Relaxed crystal structures

CaAuAl (Pnma), relaxed in PBE:
{"group": "Pnma", "cell": {"a": 7.334, "b": 4.545, "c": 7.809}, "sites": [["Ca", "4c", 0.0154, 0.25, 0.6822], ["Al", "4c", 0.1539, 0.25, 0.0674], ["Au", "4c", 0.2917, 0.25, 0.3859]]}

BaCa2Au3 (Cmcm), relaxed in PBE:
{"group": "Cmcm", "cell": {"a": 4.2, "b": 35.003, "c": 4.715}, "sites": [["Ca", "4c", 0, 0.4574, 0.25], ["Ca", "4c", 0, 0.1119, 0.25], ["Ba", "4c", 0, 0.7929, 0.25], ["Au", "4c", 0, 0.0249, 0.25], ["Au", "4c", 0, 0.3706, 0.25], ["Au", "4c", 0, 0.6807, 0.25]]}

CaAuAs (P63/mmc), relaxed in PBE:
{"group": "P6_3/mmc", "cell": {"a": 4.45, "c": 8.026}, "sites": [["Ca", "2a", 0, 0, 0], ["Au", "2d", "1/3", "2/3", 0.75], ["As", "2c", "1/3", "2/3", 0.25]]}

BaCa3Au4 (P2/c), relaxed in PBE:
{"group": "P2/c", "cell": {"a": 6.29, "b": 11.44, "c": 6.261, "beta": 97.37}, "sites": [["Ba", "2e", 0, 0.1099, 0.25], ["Ca", "2f", 0.5, 0.8775, 0.25], ["Ca", "4g", 0.7482, 0.3933, 0.4931], ["Au", "2e", 0, 0.8106, 0.25], ["Au", "2f", 0.5, 0.1726, 0.25], ["Au", "4g", 0.2604, 0.3401, 0.5072]]}

BaCa3Au4 (P4/mmm), relaxed in PBE:
{"group": "P4/mmm", "cell": {"a": 3.74, "c": 14.852}, "sites": [["Ba", "1a", 0, 0, 0], ["Ca", "2g", 0, 0, 0.2618], ["Ca", "1b", 0, 0, 0.5], ["Au", "2h", 0.5, 0.5, 0.1498], ["Au", "2h", 0.5, 0.5, 0.3805]]}

BaCa2Au3 (Cmcm), relaxed in PBE:
{"group": "Cmcm", "cell": {"a": 4.539, "b": 35.084, "c": 4.37}, "sites": [["Ca", "4c", 0, 0.4566, 0.25], ["Ca", "4c", 0, 0.1122, 0.25], ["Ba", "4c", 0, 0.708, 0.25], ["Au", "4c", 0, 0.026, 0.25], ["Au", "4c", 0, 0.3701, 0.25], ["Au", "4c", 0, 0.8175, 0.25]]}

BaAu (I41/amd), relaxed in PBE:
{"group": "I4_1/amd", "origin": 2, "cell": {"a": 4.719, "c": 24.735}, "sites": [["Ba", "8e", 0, 0.25, 0.1814], ["Au", "8e", 0, 0.25, 0.0394]]}
